Relaxed surfaces of SrCrO3 (Pm-3m)

Miller indices refer to the conventional cell with roughly a = 3.9 Å. A slab's termination, or an adsorbate's site, needn't be the most stable one. Unless it was free, the lattice is the bulk crystal's, which may come from another functional.

A (211) slab (6 Cr, 18 O and 6 Sr atoms), relaxed in RPBE:
30
Lattice="5.5203 0 0 0 6.7091 0 0 0 24.8117" pbc="T T F"
O 5.449 6.277 7.255
O 2.668 1.871 8.537
Sr 5.429 1.951 8.462
Cr 5.423 5.321 8.591
O 1.259 4.295 8.927
O 4.055 4.306 8.892
Cr 2.668 3.065 9.881
O 5.413 6.49 9.928
Sr 2.667 6.572 10.148
O 1.272 2.118 10.796
O 4.085 2.136 10.785
O 2.672 4.367 11.526
Cr 5.428 1.007 11.7
Sr 5.434 4.257 11.754
O 1.277 6.542 12.406
O 4.037 6.566 12.406
Sr 2.673 2.142 13.057
Cr 2.668 5.392 13.111
O 5.432 2.031 13.286
O 1.325 4.262 14.026
O 4.032 4.281 14.015
Sr 5.427 6.536 14.663
Cr 5.428 3.333 14.93
O 2.654 6.617 14.884
O 1.295 2.092 15.919
O 4.019 2.104 15.884
Cr 2.663 1.078 16.221
Sr 2.669 4.447 16.349
O 5.428 4.528 16.274
O 2.689 0.121 17.557

A (211) slab with N added as an adsorbate (6 Cr, 1 N, 18 O and 6 Sr atoms, net moment 1 μB), relaxed in RPBE with the first 19 atoms held:
31
Lattice="5.5203 0 0 0 6.7091 0 0 0 24.8117" pbc="T T F"
O 5.449 6.277 6.005
Sr 5.429 1.951 7.212
O 2.668 1.871 7.287
Cr 5.423 5.321 7.341
O 4.055 4.306 7.642
O 1.259 4.295 7.677
Cr 2.668 3.065 8.631
O 5.413 6.49 8.678
Sr 2.667 6.572 8.898
O 1.272 2.118 9.546
O 4.085 2.136 9.535
O 2.672 4.367 10.276
Cr 5.428 1.007 10.45
Sr 5.434 4.257 10.504
O 1.277 6.542 11.156
O 4.037 6.566 11.156
Sr 2.673 2.142 11.807
Cr 2.668 5.392 11.861
O 5.432 2.031 12.036
O 1.299 4.208 12.638
O 4.051 4.223 12.637
O 2.659 6.368 13.323
Sr 5.429 6.691 13.513
Cr 5.434 3.309 13.646
O 1.269 2.064 14.403
O 4.068 2.07 14.398
O 5.435 4.462 14.905
Sr 2.677 4.693 15.17
Cr 2.67 1.653 15.469
O 2.675 0.125 16.153
N 2.668 2.676 16.665

A (211) slab with O added as an adsorbate (6 Cr, 19 O and 6 Sr atoms, net moment 1.4 μB), relaxed in RPBE with the first 19 atoms held:
31
Lattice="5.5203 0 0 0 6.7091 0 0 0 24.8117" pbc="T T F"
O 5.449 6.277 6.005
Sr 5.429 1.951 7.212
O 2.668 1.871 7.287
Cr 5.423 5.321 7.341
O 4.055 4.306 7.642
O 1.259 4.295 7.677
Cr 2.668 3.065 8.631
O 5.413 6.49 8.678
Sr 2.667 6.572 8.898
O 1.272 2.118 9.546
O 4.085 2.136 9.535
O 2.672 4.367 10.276
Cr 5.428 1.007 10.45
Sr 5.434 4.257 10.504
O 1.277 6.542 11.156
O 4.037 6.566 11.156
Sr 2.673 2.142 11.807
Cr 2.668 5.392 11.861
O 5.432 2.031 12.036
O 1.314 4.192 12.686
O 4.044 4.21 12.675
O 2.662 6.404 13.365
Sr 5.424 6.655 13.461
Cr 5.431 3.38 13.618
O 1.291 2.023 14.58
O 4.008 2.045 14.567
O 5.43 4.534 14.943
Sr 2.672 4.743 15.129
Cr 2.657 1.698 15.563
O 2.673 0.203 16.237
O 2.654 2.803 16.75

A (211) slab with Cl added as an adsorbate (1 Cl, 6 Cr, 18 O and 6 Sr atoms, net moment 0.4 μB), relaxed in RPBE with the first 19 atoms held:
31
Lattice="5.5203 0 0 0 6.7091 0 0 0 24.8117" pbc="T T F"
O 5.449 6.277 6.005
Sr 5.429 1.951 7.212
O 2.668 1.871 7.287
Cr 5.423 5.321 7.341
O 4.055 4.306 7.642
O 1.259 4.295 7.677
Cr 2.668 3.065 8.631
O 5.413 6.49 8.678
Sr 2.667 6.572 8.898
O 1.272 2.118 9.546
O 4.085 2.136 9.535
O 2.672 4.367 10.276
Cr 5.428 1.007 10.45
Sr 5.434 4.257 10.504
O 1.277 6.542 11.156
O 4.037 6.566 11.156
Sr 2.673 2.142 11.807
Cr 2.668 5.392 11.861
O 5.432 2.031 12.036
O 1.302 4.263 12.826
O 4.06 4.279 12.767
Cr 5.418 3.292 13.394
Sr 5.416 6.569 13.524
O 2.71 0.089 13.711
O 5.333 2.485 14.842
Cr 2.61 6.41 15.418
O 3.558 5.096 15.722
O 1.035 6.119 15.742
O 3.172 0.971 16.278
Sr 4.192 3.095 17.116
Cl 1.368 3.271 18.221

A (211) slab with Cl added as an adsorbate (1 Cl, 6 Cr, 18 O and 6 Sr atoms, net moment 0.5 μB), relaxed in RPBE with the first 19 atoms held:
31
Lattice="5.5203 0 0 0 6.7091 0 0 0 24.8117" pbc="T T F"
O 5.449 6.277 6.005
Sr 5.429 1.951 7.212
O 2.668 1.871 7.287
Cr 5.423 5.321 7.341
O 4.055 4.306 7.642
O 1.259 4.295 7.677
Cr 2.668 3.065 8.631
O 5.413 6.49 8.678
Sr 2.667 6.572 8.898
O 1.272 2.118 9.546
O 4.085 2.136 9.535
O 2.672 4.367 10.276
Cr 5.428 1.007 10.45
Sr 5.434 4.257 10.504
O 1.277 6.542 11.156
O 4.037 6.566 11.156
Sr 2.673 2.142 11.807
Cr 2.668 5.392 11.861
O 5.432 2.031 12.036
O 1.305 4.223 12.704
O 4.051 4.237 12.695
Sr 5.426 6.564 13.453
Cr 5.432 3.268 13.62
O 2.662 6.555 13.574
O 1.275 1.99 14.42
O 4.046 2.003 14.41
O 5.431 4.381 14.922
Cr 2.667 1.114 15.049
Sr 2.673 4.4 15.124
O 2.69 6.62 16.15
Cl 2.648 2.521 17.123

A (211) slab with C added as an adsorbate (1 C, 6 Cr, 18 O and 6 Sr atoms, net moment 0.1 μB), relaxed in RPBE with the first 19 atoms held:
31
Lattice="5.5203 0 0 0 6.7091 0 0 0 24.8117" pbc="T T F"
O 5.449 6.277 6.005
Sr 5.429 1.951 7.212
O 2.668 1.871 7.287
Cr 5.423 5.321 7.341
O 4.055 4.306 7.642
O 1.259 4.295 7.677
Cr 2.668 3.065 8.631
O 5.413 6.49 8.678
Sr 2.667 6.572 8.898
O 1.272 2.118 9.546
O 4.085 2.136 9.535
O 2.672 4.367 10.276
Cr 5.428 1.007 10.45
Sr 5.434 4.257 10.504
O 1.277 6.542 11.156
O 4.037 6.566 11.156
Sr 2.673 2.142 11.807
Cr 2.668 5.392 11.861
O 5.432 2.031 12.036
O 1.304 4.212 12.648
O 4.046 4.227 12.642
O 2.66 6.381 13.349
Sr 5.427 6.663 13.479
Cr 5.433 3.288 13.659
O 1.259 2.102 14.436
O 4.073 2.1 14.425
O 5.429 4.471 14.904
Sr 2.669 4.629 15.096
Cr 2.67 1.573 15.446
O 2.675 0.091 16.187
C 2.671 2.613 16.79

A (211) slab with C added as an adsorbate (1 C, 6 Cr, 18 O and 6 Sr atoms), relaxed in RPBE with the first 19 atoms held:
31
Lattice="5.5203 0 0 0 6.7091 0 0 0 24.8117" pbc="T T F"
O 5.449 6.277 6.005
Sr 5.429 1.951 7.212
O 2.668 1.871 7.287
Cr 5.423 5.321 7.341
O 4.055 4.306 7.642
O 1.259 4.295 7.677
Cr 2.668 3.065 8.631
O 5.413 6.49 8.678
Sr 2.667 6.572 8.898
O 1.272 2.118 9.546
O 4.085 2.136 9.535
O 2.672 4.367 10.276
Cr 5.428 1.007 10.45
Sr 5.434 4.257 10.504
O 1.277 6.542 11.156
O 4.037 6.566 11.156
Sr 2.673 2.142 11.807
Cr 2.668 5.392 11.861
O 5.432 2.031 12.036
O 1.319 4.26 12.76
O 4.036 4.273 12.75
Sr 5.426 6.522 13.403
Cr 5.429 3.335 13.687
O 2.662 6.531 13.716
O 1.264 2.126 14.618
O 4.054 2.134 14.602
Cr 2.664 1.169 14.933
O 5.426 4.561 15.021
Sr 2.666 4.456 15.058
C 2.674 0.45 16.617
O 2.682 0.035 17.728

A (211) slab with H added as an adsorbate (6 Cr, 1 H, 18 O and 6 Sr atoms, net moment 0.4 μB), relaxed in RPBE with the first 19 atoms held:
31
Lattice="5.5203 0 0 0 6.7091 0 0 0 24.8117" pbc="T T F"
O 5.449 6.277 6.005
Sr 5.429 1.951 7.212
O 2.668 1.871 7.287
Cr 5.423 5.321 7.341
O 4.055 4.306 7.642
O 1.259 4.295 7.677
Cr 2.668 3.065 8.631
O 5.413 6.49 8.678
Sr 2.667 6.572 8.898
O 1.272 2.118 9.546
O 4.085 2.136 9.535
O 2.672 4.367 10.276
Cr 5.428 1.007 10.45
Sr 5.434 4.257 10.504
O 1.277 6.542 11.156
O 4.037 6.566 11.156
Sr 2.673 2.142 11.807
Cr 2.668 5.392 11.861
O 5.432 2.031 12.036
O 1.31 4.293 12.828
O 4.044 4.311 12.822
Sr 5.427 6.549 13.383
Cr 5.429 3.226 13.643
O 2.651 6.648 13.63
O 1.281 2.112 14.699
O 4.037 2.118 14.673
Cr 2.663 1.079 15.005
Sr 2.67 4.46 14.994
O 5.426 4.579 15.222
H 5.432 4.102 16.068
O 2.681 0.078 16.32

A (211) slab with OH added as an adsorbate (6 Cr, 1 H, 19 O and 6 Sr atoms, net moment 0.4 μB), relaxed in RPBE with the first 19 atoms held:
32
Lattice="5.5203 0 0 0 6.7091 0 0 0 24.8117" pbc="T T F"
O 5.449 6.277 6.005
Sr 5.429 1.951 7.212
O 2.668 1.871 7.287
Cr 5.423 5.321 7.341
O 4.055 4.306 7.642
O 1.259 4.295 7.677
Cr 2.668 3.065 8.631
O 5.413 6.49 8.678
Sr 2.667 6.572 8.898
O 1.272 2.118 9.546
O 4.085 2.136 9.535
O 2.672 4.367 10.276
Cr 5.428 1.007 10.45
Sr 5.434 4.257 10.504
O 1.277 6.542 11.156
O 4.037 6.566 11.156
Sr 2.673 2.142 11.807
Cr 2.668 5.392 11.861
O 5.432 2.031 12.036
O 1.293 4.221 12.692
O 4.044 4.22 12.695
Sr 5.432 6.55 13.445
Cr 5.439 3.258 13.605
O 2.654 6.496 13.566
O 4.087 1.941 14.375
O 1.303 1.983 14.363
O 5.427 4.353 14.939
Cr 2.688 1.151 15.078
Sr 2.667 4.404 15.099
O 2.771 6.636 16.177
O 2.586 2.462 16.555
H 3.155 2.142 17.272

A (211) slab with OH added as an adsorbate (6 Cr, 1 H, 19 O and 6 Sr atoms, net moment 0.7 μB), relaxed in RPBE with the first 19 atoms held:
32
Lattice="5.5203 0 0 0 6.7091 0 0 0 24.8117" pbc="T T F"
O 5.449 6.277 6.005
Sr 5.429 1.951 7.212
O 2.668 1.871 7.287
Cr 5.423 5.321 7.341
O 4.055 4.306 7.642
O 1.259 4.295 7.677
Cr 2.668 3.065 8.631
O 5.413 6.49 8.678
Sr 2.667 6.572 8.898
O 1.272 2.118 9.546
O 4.085 2.136 9.535
O 2.672 4.367 10.276
Cr 5.428 1.007 10.45
Sr 5.434 4.257 10.504
O 1.277 6.542 11.156
O 4.037 6.566 11.156
Sr 2.673 2.142 11.807
Cr 2.668 5.392 11.861
O 5.432 2.031 12.036
O 1.282 4.266 12.627
O 4.052 4.299 12.785
Sr 5.452 6.519 13.549
Cr 0.081 3.212 13.595
O 2.494 6.401 13.852
O 1.491 2.062 14.113
O 4.126 2.001 14.435
Cr 2.784 1.046 15.038
O 0.135 4.161 15.003
Sr 2.862 4.236 15.093
O 4.054 6.364 15.821
O 2.232 1.392 16.518
H 4.423 6.696 16.654

A (211) slab with CO added as an adsorbate (1 C, 6 Cr, 19 O and 6 Sr atoms), relaxed in RPBE with the first 19 atoms held:
32
Lattice="5.5203 0 0 0 6.7091 0 0 0 24.8117" pbc="T T F"
O 5.449 6.277 6.005
Sr 5.429 1.951 7.212
O 2.668 1.871 7.287
Cr 5.423 5.321 7.341
O 4.055 4.306 7.642
O 1.259 4.295 7.677
Cr 2.668 3.065 8.631
O 5.413 6.49 8.678
Sr 2.667 6.572 8.898
O 1.272 2.118 9.546
O 4.085 2.136 9.535
O 2.672 4.367 10.276
Cr 5.428 1.007 10.45
Sr 5.434 4.257 10.504
O 1.277 6.542 11.156
O 4.037 6.566 11.156
Sr 2.673 2.142 11.807
Cr 2.668 5.392 11.861
O 5.432 2.031 12.036
O 1.324 4.259 12.772
O 4.035 4.281 12.759
Sr 5.425 6.532 13.41
O 2.655 6.605 13.644
Cr 5.428 3.334 13.674
O 4.014 2.104 14.619
O 1.288 2.083 14.659
Cr 2.661 1.079 14.968
O 5.429 4.524 15.024
Sr 2.669 4.442 15.116
O 2.694 0.152 16.327
C 2.83 3.577 18.131
O 2.914 3.33 19.237

A (211) slab with CO added as an adsorbate (1 C, 6 Cr, 19 O and 6 Sr atoms, net moment 0.2 μB), relaxed in RPBE with the first 19 atoms held:
32
Lattice="5.5203 0 0 0 6.7091 0 0 0 24.8117" pbc="T T F"
O 5.449 6.277 6.005
Sr 5.429 1.951 7.212
O 2.668 1.871 7.287
Cr 5.423 5.321 7.341
O 4.055 4.306 7.642
O 1.259 4.295 7.677
Cr 2.668 3.065 8.631
O 5.413 6.49 8.678
Sr 2.667 6.572 8.898
O 1.272 2.118 9.546
O 4.085 2.136 9.535
O 2.672 4.367 10.276
Cr 5.428 1.007 10.45
Sr 5.434 4.257 10.504
O 1.277 6.542 11.156
O 4.037 6.566 11.156
Sr 2.673 2.142 11.807
Cr 2.668 5.392 11.861
O 5.432 2.031 12.036
O 1.315 4.258 12.737
O 4.047 4.281 12.714
Sr 5.424 6.507 13.411
Cr 5.424 3.352 13.622
O 2.663 6.429 13.862
O 1.293 2.101 14.531
O 3.994 2.126 14.489
Cr 2.656 1.174 14.955
O 5.421 4.493 15.002
Sr 2.662 4.388 15.24
O 2.673 6.582 16.577
C 2.7 1.143 16.909
O 2.733 1.786 17.932

A (211) slab with CO added as an adsorbate (1 C, 6 Cr, 19 O and 6 Sr atoms, net moment 1.2 μB), relaxed in RPBE with the first 19 atoms held:
32
Lattice="5.5203 0 0 0 6.7091 0 0 0 24.8117" pbc="T T F"
O 5.449 6.277 6.005
Sr 5.429 1.951 7.212
O 2.668 1.871 7.287
Cr 5.423 5.321 7.341
O 4.055 4.306 7.642
O 1.259 4.295 7.677
Cr 2.668 3.065 8.631
O 5.413 6.49 8.678
Sr 2.667 6.572 8.898
O 1.272 2.118 9.546
O 4.085 2.136 9.535
O 2.672 4.367 10.276
Cr 5.428 1.007 10.45
Sr 5.434 4.257 10.504
O 1.277 6.542 11.156
O 4.037 6.566 11.156
Sr 2.673 2.142 11.807
Cr 2.668 5.392 11.861
O 5.432 2.031 12.036
O 1.287 4.314 12.87
O 4.041 4.358 12.863
Sr 5.433 6.582 13.366
Cr 5.4 3.294 13.699
O 2.621 6.625 13.674
O 4.004 2.085 14.43
O 1.283 2.113 14.672
Cr 2.674 1.14 14.913
Sr 2.542 4.503 15.195
C 5.263 4.37 15.6
O 0.346 5.523 15.654
O 2.837 0.418 16.34
O 4.547 3.929 16.532

A (211) slab (8 Cr, 24 O and 8 Sr atoms), relaxed in r2SCAN:
40
Lattice="5.4464 0 0 0 6.6008 0 0 0 27.7083" pbc="T T F"
O 0.055 6.188 7.254
Sr 0.064 1.932 8.461
O 2.794 1.883 8.524
Cr 0.069 5.237 8.566
O 1.411 4.234 8.904
O 4.172 4.238 8.927
Cr 2.79 3.009 9.889
O 0.08 6.402 9.869
Sr 2.795 6.449 10.094
O 1.405 2.059 10.71
O 4.178 2.051 10.714
O 2.789 4.225 11.424
Cr 0.069 0.927 11.592
Sr 0.068 4.159 11.665
O 1.434 6.382 12.251
O 4.158 6.378 12.252
Cr 2.792 5.25 13.024
O 0.073 1.956 13.116
Sr 2.793 1.972 13.095
O 1.427 4.148 13.855
O 4.151 4.142 13.851
Sr 0.068 6.318 14.612
O 2.792 6.334 14.591
Cr 0.068 3.04 14.683
O 1.433 1.913 15.458
O 4.155 1.907 15.453
Sr 2.79 4.131 16.042
Cr 2.79 0.761 16.114
O 0.062 4.065 16.282
O 1.449 6.235 16.991
O 4.122 6.234 16.998
Sr 0.067 1.84 17.612
O 2.794 1.888 17.838
Cr 0.067 5.28 17.818
O 1.449 4.055 18.784
O 4.135 4.052 18.797
Cr 2.79 3.052 19.14
O 0.067 6.408 19.182
Sr 2.788 6.358 19.246
O 2.778 2.102 20.453
